Relaxed structures from a DFT study of the gas-phase oxidative addition Rh(C2H4)(acac) + HCl → RhH(C2H4)(acac)Cl; acac: acetylacetonate

They can include metastable forms and fragments. Learned potentials proposed many of the starting structures.

A free molecule (7 C, 1 Cl, 12 H, 2 O and 1 Rh atoms, singlet), relaxed in ωB97X-D3(BJ):
23
pbc="F F F"
Rh 1.375 -0.404 -0.512
C 2.125 0.354 -2.397
H 1.233 0.666 -2.95
H 2.723 -0.46 -2.816
C 2.637 1.152 -1.396
H 2.167 2.109 -1.156
H 3.65 0.984 -1.02
C -2.297 1.836 -0.381
H -3.198 1.759 0.241
H -2.578 1.757 -1.442
H -1.835 2.825 -0.237
C -1.281 0.767 -0.059
O -0.221 0.817 -0.766
C -1.562 -0.177 0.941
H -2.517 -0.084 1.457
C -0.743 -1.263 1.302
C -1.223 -2.239 2.347
H -2.219 -1.988 2.733
H -1.239 -3.249 1.91
H -0.498 -2.257 3.175
O 0.405 -1.537 0.822
Cl 3.159 -1.814 -0.36
H 1.938 0.448 0.564

The reactants' complex (7 C, 1 Cl, 12 H, 2 O and 1 Rh atoms, singlet), relaxed in ωB97X-D3(BJ):
23
pbc="F F F"
Rh -0.108 1.417 0.442
C -1.878 2.369 1.012
H -1.724 3.017 1.884
H -2.661 1.613 1.134
C -1.505 2.797 -0.273
H -1.995 2.375 -1.156
H -1.054 3.785 -0.424
C -1.806 -2.126 -1.227
H -1.39 -3.109 -1.482
H -2.229 -1.661 -2.13
H -2.631 -2.257 -0.508
C -0.775 -1.197 -0.627
O -1.21 -0.035 -0.366
C 0.535 -1.68 -0.411
H 0.728 -2.712 -0.702
C 1.609 -0.967 0.14
C 2.947 -1.649 0.299
H 3.237 -1.628 1.361
H 2.937 -2.688 -0.054
H 3.708 -1.082 -0.261
O 1.573 0.246 0.539
Cl 1.372 3.027 1.415
H 2.318 2.144 1.394
